Relaxed surfaces of TiNbPt8 (P-4m2)

Miller indices refer to the conventional cell with roughly a = 3.9 Å, c = 19.9 Å. A slab's termination, or an adsorbate's site, needn't be the most stable one. Unless it was free, the lattice is the bulk crystal's, which may come from another functional.

A (001) slab (2 Nb, 16 Pt and 2 Ti atoms), relaxed in RPBE with the first 12 atoms held:
20
Lattice="3.9873 0 0 0 3.9873 0 0 0 32.7621" pbc="T T F"
Pt 1.994 0 11.314
Pt 0 1.994 11.323
Ti 0 0 13.346
Pt 1.994 1.994 13.271
Pt 1.994 0 15.169
Pt 0 1.994 15.247
Pt 1.994 1.994 17.31
Pt 0 0 17.379
Nb 1.994 0 19.33
Pt 0 1.994 19.259
Pt 0 0 21.341
Pt 1.994 1.994 21.341
Pt 1.994 0 7.472
Pt 0 1.994 7.472
Ti 0 0 9.226
Pt 1.994 1.994 9.367
Pt 1.994 0 23.412
Nb 0 1.994 23.372
Pt 0 0 25.276
Pt 1.994 1.994 25.276

A (001) slab with H added as an adsorbate (1 H, 4 Nb, 32 Pt and 4 Ti atoms), relaxed in RPBE with the first 32 atoms held:
41
Lattice="3.9873 3.9873 0 -3.9873 3.9873 0 0 0 32.7621" pbc="T T F"
Pt 0 0 6.237
Pt -1.994 1.994 6.236
Pt 1.994 1.994 6.236
Pt 0 3.987 6.237
Nb 0 1.994 8.14
Pt -1.994 3.987 8.1
Pt 1.994 3.987 8.1
Nb 0 5.981 8.14
Pt 0 0 10.171
Pt -1.994 1.994 10.171
Pt 1.994 1.994 10.171
Pt 0 3.987 10.171
Nb -1.994 3.987 12.182
Nb 1.994 3.987 12.182
Pt 0 1.994 12.253
Pt 0 5.981 12.253
Pt 0 0 14.133
Pt 0 3.987 14.133
Pt -1.994 1.994 14.202
Pt 1.994 1.994 14.202
Pt 0 1.994 16.265
Pt -1.994 3.987 16.343
Pt 1.994 3.987 16.343
Pt 0 5.981 16.265
Ti 0 0 18.166
Pt -1.994 1.994 18.241
Pt 1.994 1.994 18.241
Ti 0 3.987 18.166
Pt 0 1.994 20.189
Pt -1.994 3.987 20.198
Pt 1.994 3.987 20.198
Pt 0 5.981 20.189
Pt -1.985 2.003 22.142
Pt 1.955 1.956 22.145
Ti 0.004 3.991 22.267
Ti 3.972 3.972 22.259
Pt 2.006 3.98 24.02
Pt -0.008 5.994 24.02
Pt 0.028 2.012 24.093
Pt -1.976 4.016 24.091
H -1.242 2.745 25.086

A (001) slab with H added as an adsorbate (1 H, 4 Nb, 32 Pt and 4 Ti atoms), relaxed in RPBE with the first 32 atoms held:
41
Lattice="3.9873 3.9873 0 -3.9873 3.9873 0 0 0 32.7621" pbc="T T F"
Pt 0 1.994 6.222
Pt -1.994 3.987 6.222
Pt 1.994 3.987 6.222
Pt 0 5.981 6.222
Ti 0 0 7.976
Ti 0 3.987 7.976
Pt -1.994 1.994 8.117
Pt 1.994 1.994 8.117
Pt 0 1.994 10.073
Pt -1.994 3.987 10.064
Pt 1.994 3.987 10.064
Pt 0 5.981 10.073
Pt -1.994 1.994 12.021
Pt 1.994 1.994 12.021
Ti 0 0 12.096
Ti 0 3.987 12.096
Pt -1.994 3.987 13.919
Pt 1.994 3.987 13.919
Pt 0 1.994 13.997
Pt 0 5.981 13.997
Pt 0 0 16.129
Pt -1.994 1.994 16.06
Pt 1.994 1.994 16.06
Pt 0 3.987 16.129
Pt 0 1.994 18.009
Pt 0 5.981 18.009
Nb -1.994 3.987 18.08
Nb 1.994 3.987 18.08
Pt 0 0 20.091
Pt -1.994 1.994 20.091
Pt 1.994 1.994 20.091
Pt 0 3.987 20.091
Nb 0.008 1.987 22.117
Pt -1.967 3.962 22.147
Nb -0.008 5.99 22.136
Pt 1.969 4.012 22.153
Pt -3.974 3.983 24.009
Pt -1.99 5.968 24.01
Pt -1.948 1.952 24.082
Pt 0.043 3.942 24.081
H -1.123 3.117 25.14

A (001) slab with H added as an adsorbate (1 H, 4 Nb, 32 Pt and 4 Ti atoms), relaxed in RPBE with the first 32 atoms held:
41
Lattice="3.9873 3.9873 0 -3.9873 3.9873 0 0 0 32.7621" pbc="T T F"
Pt 0 0 6.237
Pt -1.994 1.994 6.236
Pt 1.994 1.994 6.236
Pt 0 3.987 6.237
Nb 0 1.994 8.14
Pt -1.994 3.987 8.1
Pt 1.994 3.987 8.1
Nb 0 5.981 8.14
Pt 0 0 10.171
Pt -1.994 1.994 10.171
Pt 1.994 1.994 10.171
Pt 0 3.987 10.171
Nb -1.994 3.987 12.182
Nb 1.994 3.987 12.182
Pt 0 1.994 12.253
Pt 0 5.981 12.253
Pt 0 0 14.133
Pt 0 3.987 14.133
Pt -1.994 1.994 14.202
Pt 1.994 1.994 14.202
Pt 0 1.994 16.265
Pt -1.994 3.987 16.343
Pt 1.994 3.987 16.343
Pt 0 5.981 16.265
Ti 0 0 18.166
Pt -1.994 1.994 18.241
Pt 1.994 1.994 18.241
Ti 0 3.987 18.166
Pt 0 1.994 20.189
Pt -1.994 3.987 20.198
Pt 1.994 3.987 20.198
Pt 0 5.981 20.189
Pt 1.993 1.994 22.129
Pt 1.95 5.981 22.157
Ti -0.01 3.979 22.261
Ti 3.978 3.995 22.261
Pt -0.023 1.994 24.023
Pt -1.992 3.987 24.045
Pt 1.996 3.988 24.045
Pt 0.006 5.981 24.096
H -1.419 5.981 24.977

A (001) slab with OH added as an adsorbate (1 H, 4 Nb, 1 O, 32 Pt and 4 Ti atoms), relaxed in RPBE with the first 32 atoms held:
42
Lattice="3.9873 3.9873 0 -3.9873 3.9873 0 0 0 32.7621" pbc="T T F"
Pt 0 0 6.237
Pt -1.994 1.994 6.236
Pt 1.994 1.994 6.236
Pt 0 3.987 6.237
Nb 0 1.994 8.14
Pt -1.994 3.987 8.1
Pt 1.994 3.987 8.1
Nb 0 5.981 8.14
Pt 0 0 10.171
Pt -1.994 1.994 10.171
Pt 1.994 1.994 10.171
Pt 0 3.987 10.171
Nb -1.994 3.987 12.182
Nb 1.994 3.987 12.182
Pt 0 1.994 12.253
Pt 0 5.981 12.253
Pt 0 0 14.133
Pt 0 3.987 14.133
Pt -1.994 1.994 14.202
Pt 1.994 1.994 14.202
Pt 0 1.994 16.265
Pt -1.994 3.987 16.343
Pt 1.994 3.987 16.343
Pt 0 5.981 16.265
Ti 0 0 18.166
Pt -1.994 1.994 18.241
Pt 1.994 1.994 18.241
Ti 0 3.987 18.166
Pt 0 1.994 20.189
Pt -1.994 3.987 20.198
Pt 1.994 3.987 20.198
Pt 0 5.981 20.189
Pt 2.018 2.019 22.137
Ti 0.038 0.04 22.246
Pt 1.928 5.917 22.155
Ti 0.031 4.02 22.295
Pt 0.026 2.04 24.001
Pt -1.949 4.014 24.001
Pt 2.058 4.058 24.097
Pt 0.069 6.047 24.097
O 2.862 2.865 25.752
H 2.184 2.187 25.941

A (001) slab with OH added as an adsorbate (1 H, 4 Nb, 1 O, 32 Pt and 4 Ti atoms), relaxed in RPBE with the first 32 atoms held:
42
Lattice="3.9873 3.9873 0 -3.9873 3.9873 0 0 0 32.7621" pbc="T T F"
Pt 0 1.994 6.222
Pt -1.994 3.987 6.222
Pt 1.994 3.987 6.222
Pt 0 5.981 6.222
Ti 0 0 7.976
Ti 0 3.987 7.976
Pt -1.994 1.994 8.117
Pt 1.994 1.994 8.117
Pt 0 1.994 10.073
Pt -1.994 3.987 10.064
Pt 1.994 3.987 10.064
Pt 0 5.981 10.073
Pt -1.994 1.994 12.021
Pt 1.994 1.994 12.021
Ti 0 0 12.096
Ti 0 3.987 12.096
Pt -1.994 3.987 13.919
Pt 1.994 3.987 13.919
Pt 0 1.994 13.997
Pt 0 5.981 13.997
Pt 0 0 16.129
Pt -1.994 1.994 16.06
Pt 1.994 1.994 16.06
Pt 0 3.987 16.129
Pt 0 1.994 18.009
Pt 0 5.981 18.009
Nb -1.994 3.987 18.08
Nb 1.994 3.987 18.08
Pt 0 0 20.091
Pt -1.994 1.994 20.091
Pt 1.994 1.994 20.091
Pt 0 3.987 20.091
Nb 0.032 1.961 22.109
Pt -1.959 3.953 22.151
Pt 1.936 4.044 22.17
Nb 0.021 5.96 22.172
Pt -1.961 5.951 24.004
Pt 0.029 7.942 24.003
Pt -1.928 1.928 24.094
Pt 0.065 3.921 24.095
O -1.12 3.114 25.762
H -1.802 3.796 25.926

A (001) slab with OH added as an adsorbate (1 H, 4 Nb, 1 O, 32 Pt and 4 Ti atoms), relaxed in RPBE with the first 32 atoms held:
42
Lattice="3.9873 3.9873 0 -3.9873 3.9873 0 0 0 32.7621" pbc="T T F"
Pt 0 1.994 6.222
Pt -1.994 3.987 6.222
Pt 1.994 3.987 6.222
Pt 0 5.981 6.222
Ti 0 0 7.976
Ti 0 3.987 7.976
Pt -1.994 1.994 8.117
Pt 1.994 1.994 8.117
Pt 0 1.994 10.073
Pt -1.994 3.987 10.064
Pt 1.994 3.987 10.064
Pt 0 5.981 10.073
Pt -1.994 1.994 12.021
Pt 1.994 1.994 12.021
Ti 0 0 12.096
Ti 0 3.987 12.096
Pt -1.994 3.987 13.919
Pt 1.994 3.987 13.919
Pt 0 1.994 13.997
Pt 0 5.981 13.997
Pt 0 0 16.129
Pt -1.994 1.994 16.06
Pt 1.994 1.994 16.06
Pt 0 3.987 16.129
Pt 0 1.994 18.009
Pt 0 5.981 18.009
Nb -1.994 3.987 18.08
Nb 1.994 3.987 18.08
Pt 0 0 20.091
Pt -1.994 1.994 20.091
Pt 1.994 1.994 20.091
Pt 0 3.987 20.091
Pt -1.958 3.987 22.139
Nb 0.027 1.999 22.169
Pt 1.926 3.987 22.153
Nb 0.027 5.976 22.169
Pt -1.957 2.002 24.023
Pt -3.967 3.987 24.011
Pt -1.957 5.973 24.023
Pt 0.066 3.987 24.132
O -0.653 3.987 26.052
H 0.131 3.987 26.634
